Relaxed surfaces of Ba3SrNb2O9 (P-3m1)

Miller indices refer to the conventional cell with roughly a = 6.0 Å, c = 7.5 Å. A slab's termination, or an adsorbate's site, needn't be the most stable one. Unless it was free, the lattice is the bulk crystal's, which may come from another functional.

A (10-12) slab (12 Ba, 8 Nb, 36 O and 4 Sr atoms), relaxed in r2SCAN with the first 18 atoms held:
60
Lattice="5.9583 0 0 0 12.8417 0 0 0 28.0835" pbc="T T F"
Ba 0 4.548 12.506
O 2.979 4.548 12.506
Sr 2.979 10.969 12.506
O 0 7.371 13.247
O 1.397 12.624 13.205
O 4.562 12.624 13.205
Ba 2.979 7.283 13.309
Nb 0 1.021 13.524
O 1.49 2.475 14.042
O 4.469 2.475 14.042
Nb 2.979 3.929 14.56
O 2.979 10.421 14.836
Ba 0 10.509 14.775
O 1.583 5.168 14.878
O 4.376 5.168 14.878
O 0 0.402 15.577
Ba 2.979 0.402 15.577
Sr 0 6.822 15.577
O 2.285 10.98 7.835
O 4.786 0.228 8.238
O 2.98 6.085 8.745
Nb 3.135 12.35 8.697
Ba 5.947 5.987 8.822
O 1.905 0.704 9.414
Sr 5.957 2.177 9.386
O 5.784 8.471 9.479
Ba 3.005 8.608 9.534
Ba 0.207 11.133 9.824
O 4.305 3.868 10
O 1.43 4.067 10.078
O 3.637 11.387 10.197
Nb 2.98 5.155 10.383
O 4.492 6.478 11.021
O 1.512 6.711 11.017
Nb 5.918 8.078 11.482
O 5.915 1.773 11.749
O 1.227 9.5 11.672
Ba 2.952 1.851 11.781
O 4.35 9.095 11.855
O 1.371 8.696 16.229
Ba 5.931 3.099 16.302
O 2.936 3.177 16.335
O 4.206 8.292 16.412
Nb 2.939 9.713 16.602
O 4.491 11.081 17.067
O 1.513 11.313 17.063
Nb 0.001 12.637 17.7
O 0.658 6.405 17.887
O 4.409 0.883 18.006
O 1.326 1.081 18.084
Ba 3.186 6.658 18.259
Ba 0.026 9.184 18.549
O 2.805 9.32 18.605
Sr 2.978 2.773 18.697
O 4.884 4.245 18.669
O 0.001 11.706 19.338
Ba 2.968 11.805 19.261
Nb 0.156 5.441 19.386
O 1.806 4.722 19.845
O 5.264 6.811 20.248

A (10-12) slab (12 Ba, 8 Nb, 36 O and 4 Sr atoms), relaxed in r2SCAN with the first 27 atoms held:
60
Lattice="5.9583 0 0 0 12.8417 0 0 0 29.6882" pbc="T T F"
O 2.979 3.224 12.514
O 1.583 8.477 12.472
O 4.376 8.477 12.472
Ba 0 3.136 12.576
Nb 2.979 9.716 12.79
O 1.49 11.17 13.309
O 4.469 11.17 13.309
Nb 0 12.624 13.827
Ba 2.979 6.362 14.042
O 1.397 1.021 14.145
O 4.562 1.021 14.145
O 0 6.274 14.103
Sr 2.979 2.676 14.844
Ba 0 9.097 14.844
O 2.979 9.097 14.844
O 1.397 4.33 15.543
O 4.562 4.33 15.543
Ba 2.979 11.831 15.646
O 0 11.919 15.585
Nb 0 5.569 15.861
O 1.49 7.023 16.38
O 4.469 7.023 16.38
Nb 2.979 8.477 16.898
Ba 0 2.215 17.113
O 2.979 2.127 17.174
O 1.583 9.716 17.216
O 4.376 9.716 17.216
O 0 1.856 8.006
Ba 2.979 1.689 8.128
O 2.979 4.044 8.762
Sr 2.979 10.934 8.807
Ba 0 4.24 8.914
O 1.416 12.522 9.236
O 4.542 12.522 9.236
Nb 0 0.948 9.694
O 1.44 2.304 10.311
O 4.518 2.304 10.311
Nb 2.979 3.977 10.738
O 1.481 5.08 10.981
O 4.477 5.08 10.981
O 2.979 10.462 10.983
Ba 0 10.541 11.202
O 0 0.256 11.694
Ba 2.979 0.437 11.884
Sr 0 6.809 11.853
O 0 4.919 17.802
Ba 2.979 5.049 17.987
Sr 0 11.296 18.126
O 1.578 0.206 18.503
O 4.38 0.206 18.503
O 2.979 7.675 18.562
Nb 2.979 1.409 18.827
Ba 0 7.362 18.829
O 1.572 2.782 19.557
O 4.387 2.782 19.557
Nb 0 4.143 20.161
O 1.393 5.431 20.21
O 4.565 5.431 20.21
Ba 2.979 4.021 21.615
O 0 3.636 21.893

A (10-11) slab (18 Ba, 12 Nb, 54 O and 6 Sr atoms), relaxed in r2SCAN with the first 34 atoms held:
90
Lattice="9.6906 0 0 -3.6634 11.3394 0 0 0 28.6296" pbc="T T F"
Ba 6.027 1.947 12.177
O 5.111 4.782 12.177
Ba 4.196 7.617 12.177
O 3.28 10.452 12.177
Ba 2.404 3.907 12.331
Ba 0.572 9.577 12.331
O 3.26 1.053 12.418
O 1.428 6.723 12.418
O 7.822 0.864 14.207
O 6.848 3.876 14.207
O 5.99 6.533 14.207
O 5.017 9.545 14.207
O 5.111 0.086 14.315
Nb 3.185 1.029 14.31
Sr -0.65 2.921 14.315
O 4.196 2.921 14.315
Nb 5.206 4.813 14.319
O 3.28 5.756 14.315
Nb 1.353 6.699 14.31
Sr -2.482 8.591 14.315
O 2.364 8.591 14.315
Nb 3.375 10.482 14.319
O 1.543 1.966 14.423
O 0.57 4.978 14.423
O -0.289 7.636 14.423
O -1.262 10.648 14.423
O 5.131 4.788 16.212
O 3.299 10.458 16.212
Ba 5.987 1.934 16.299
Ba 4.156 7.604 16.299
O 3.28 1.06 16.453
Ba 2.364 3.894 16.453
O 1.448 6.729 16.453
Ba 0.532 9.564 16.453
O 3.556 10.467 8.128
Ba 9.548 0.138 8.19
Ba 6.227 2.11 8.242
O 8.611 2.589 8.191
O 5.296 4.997 8.24
Ba 4.475 7.593 8.464
O -1.809 10.053 9.085
Sr 3.004 0.826 10.036
Nb -0.679 2.953 10.045
O 4.248 2.97 10.006
Nb 5.071 4.654 10.032
Sr 1.224 6.691 9.988
Nb 3.225 10.471 10.003
O 1.557 11.337 10.044
O 0.817 1.751 10.079
O 2.676 8.624 10.092
O 5.346 9.62 10.087
O 7.824 0.912 10.163
O 6.938 3.808 10.196
O 0.156 4.595 10.194
O 3.544 5.836 10.174
O 6.249 7.046 10.267
Nb -2.415 8.733 10.311
O -0.796 7.785 10.525
O 8.745 2.816 11.965
Ba -1.75 5.564 12.018
O -2.279 9.428 12.015
Ba 9.537 0.18 12.187
Ba 0.56 0.393 16.446
Ba -1.332 5.684 16.559
O 6.601 9.13 16.599
O -0.324 2.969 16.658
O 6.38 6.929 18.079
O -0.734 7.853 18.335
Nb -2.571 8.652 18.301
O 7.375 3.76 18.375
O 0.452 4.85 18.434
O 8.522 1.08 18.525
O 1.531 1.959 18.492
O 2.105 8.496 18.467
O -1.51 10.456 18.53
O 1.28 11.331 18.513
Nb 3.362 1.129 18.634
O 4.14 2.822 18.627
Nb -0.675 2.942 18.563
O 3.065 5.745 18.631
Nb 1.433 6.67 18.589
Sr 3.572 10.406 18.572
Sr 5.353 4.915 18.688
O 5.814 9.361 19.487
Ba 0.355 9.438 20.167
Ba 0.577 0.347 20.398
O -0.151 2.871 20.422
Ba 2.025 3.957 20.386
O 1.094 6.808 20.394
O 3.093 0.817 20.489
